Relaxed point defects in CuAlO2 (R-3m)

Each is one defect in a periodic cell, named by the atoms that it adds and removes. Nearby atoms may have rearranged, and its site needn't be the most stable one. Unless it was free, the lattice is the bulk crystal's, which may come from another functional.

One interstitial Co atom (Al20CoCu20O40, atomic moments summing to 1.2 μB), loosely relaxed in r2SCAN:
81
Lattice="0 9.8551 0 7.1123 4.1063 -5.6476 -7.1123 4.1063 -5.6476" pbc="T T T"
O -0.009 8.205 -9.43
O -1.436 10.671 -9.433
O 1.4 10.661 -9.405
O -0.007 13.127 -9.427
O -1.419 15.586 -9.43
O 1.407 15.61 -9.428
Al -1.435 7.386 -8.47
Al 1.411 7.389 -8.463
Al -2.858 9.846 -8.471
Al -0.017 9.844 -8.458
Al 2.833 9.841 -8.45
Al -1.432 12.307 -8.48
Al -2.856 14.771 -8.49
Al -0.008 14.774 -8.467
Al 2.834 14.784 -8.453
Al 1.403 12.311 -8.449
O -2.84 6.539 -7.541
O -0.002 6.564 -7.508
O 2.834 6.568 -7.505
O -1.428 9.031 -7.524
O 1.413 9.023 -7.5
O 4.265 9.016 -7.502
O -4.295 9.052 -7.546
O -2.852 11.499 -7.512
O -0.016 11.488 -7.499
O 2.834 11.491 -7.492
O -1.422 13.936 -7.508
O -4.271 13.956 -7.51
O 1.409 13.965 -7.502
O 4.257 13.97 -7.487
Cu -2.37 6.02 -5.732
Cu -4.557 9.7 -5.734
Cu -4.261 4.129 -5.643
Cu 4.248 4.113 -5.633
Cu 7.1 4.135 -5.641
Cu -5.778 6.536 -5.645
Cu 0.053 6.584 -5.642
Cu 2.839 6.579 -5.646
Cu 5.688 6.567 -5.645
Cu -7.108 9.015 -5.646
Cu -1.517 8.972 -5.638
Cu 1.401 9.026 -5.641
Cu 4.257 9.02 -5.644
Cu -0.012 11.45 -5.641
Cu -2.822 11.502 -5.642
Cu 2.829 11.49 -5.636
Cu 5.687 11.482 -5.633
Cu -5.811 11.681 -5.643
Cu -1.332 13.766 -5.643
Cu 1.416 13.951 -5.644
Co -3.689 7.73 -5.246
O -4.278 4.1 -3.774
O -1.427 4.081 -3.78
O 1.406 4.094 -3.789
O 4.253 4.097 -3.782
O -0.01 6.568 -3.776
O 2.831 6.584 -3.789
O 1.409 9.033 -3.782
O 4.259 9.026 -3.786
O -2.856 11.491 -3.773
O -0.017 11.48 -3.784
O 2.828 11.49 -3.784
O -2.855 6.546 -3.747
O -4.293 9.031 -3.743
O -1.432 9.03 -3.743
Al -2.855 3.275 -2.815
Al -0.004 3.272 -2.821
Al 2.835 3.278 -2.801
Al -1.426 5.737 -2.805
Al 1.409 5.745 -2.846
Al -0.01 8.216 -2.823
Al 2.835 8.214 -2.822
Al -1.43 10.671 -2.815
Al 1.415 10.67 -2.822
Al -2.836 8.215 -2.748
O 1.399 2.449 -1.875
O -1.43 2.457 -1.858
O -0.007 4.92 -1.867
O 1.405 7.407 -1.86
O -0.003 9.858 -1.851
O -1.418 7.379 -1.84

One interstitial Co atom (Al20CoCu20O40, charge +2, atomic moments summing to 3 μB), loosely relaxed in r2SCAN:
81
Lattice="0 9.8551 0 7.1123 4.1063 -5.6476 -7.1123 4.1063 -5.6476" pbc="T T T"
O 1.438 10.689 -9.463
O -0.004 8.219 -9.437
O -1.421 10.671 -9.434
O 0.01 13.132 -9.429
O -1.415 15.597 -9.434
O 1.422 15.607 -9.436
Al -1.426 7.389 -8.481
Al 1.417 7.394 -8.476
Al -2.85 9.853 -8.48
Al -1.43 12.319 -8.48
Al -2.848 14.772 -8.485
Al -0.004 14.785 -8.473
Al -0.027 9.841 -8.444
Al 2.844 9.814 -8.398
Al 1.383 12.341 -8.402
Al 2.84 14.812 -8.446
O -2.827 6.551 -7.517
O 0.007 6.572 -7.508
O 2.842 6.589 -7.507
O -1.438 9.025 -7.497
O 1.407 9.041 -7.506
O 4.28 9.036 -7.504
O -4.273 9.053 -7.511
O -2.842 11.499 -7.506
O -0.005 11.482 -7.505
O 2.843 11.499 -7.527
O -4.269 13.963 -7.504
O -1.411 13.951 -7.506
O 1.431 13.974 -7.501
O 4.253 13.976 -7.5
Cu -2.37 6.262 -5.725
Cu -6.098 6.352 -5.701
Cu -4.311 9.561 -5.713
Cu -4.26 4.128 -5.646
Cu 1.447 4.105 -5.635
Cu 4.24 4.108 -5.634
Cu 0.098 6.572 -5.647
Cu 2.848 6.588 -5.645
Cu 5.611 6.566 -5.648
Cu -7.103 9.027 -5.642
Cu -1.457 9.012 -5.638
Cu 1.417 9.036 -5.641
Cu 4.263 9.034 -5.642
Cu 0.003 11.475 -5.643
Cu 2.843 11.503 -5.643
Cu 5.689 11.481 -5.639
Cu -5.745 11.578 -5.648
Cu -2.802 11.56 -5.648
Cu -1.352 13.873 -5.647
Cu 7.049 13.91 -5.65
Co -4.203 7.404 -5.019
O -4.269 4.122 -3.783
O -1.423 4.104 -3.787
O 1.423 4.099 -3.777
O 4.26 4.101 -3.776
O -2.851 6.564 -3.804
O -0.005 6.564 -3.787
O 2.842 6.577 -3.788
O -4.278 9.025 -3.806
O -1.447 9.02 -3.776
O 1.415 9.03 -3.786
O 4.266 9.03 -3.786
O -2.854 11.497 -3.789
O -0.012 11.487 -3.79
O 2.84 11.497 -3.781
Al -2.846 3.285 -2.827
Al -0.001 3.279 -2.834
Al 2.843 3.278 -2.807
Al -1.398 5.732 -2.796
Al 1.422 5.747 -2.836
Al 0.003 8.21 -2.832
Al 2.843 8.214 -2.821
Al -1.425 10.679 -2.828
Al 1.421 10.666 -2.836
Al -2.808 8.235 -2.73
O 1.399 2.446 -1.863
O -1.432 2.463 -1.861
O 0.01 4.918 -1.855
O -1.417 7.375 -1.852
O 1.416 7.396 -1.858
O -0.014 9.847 -1.86
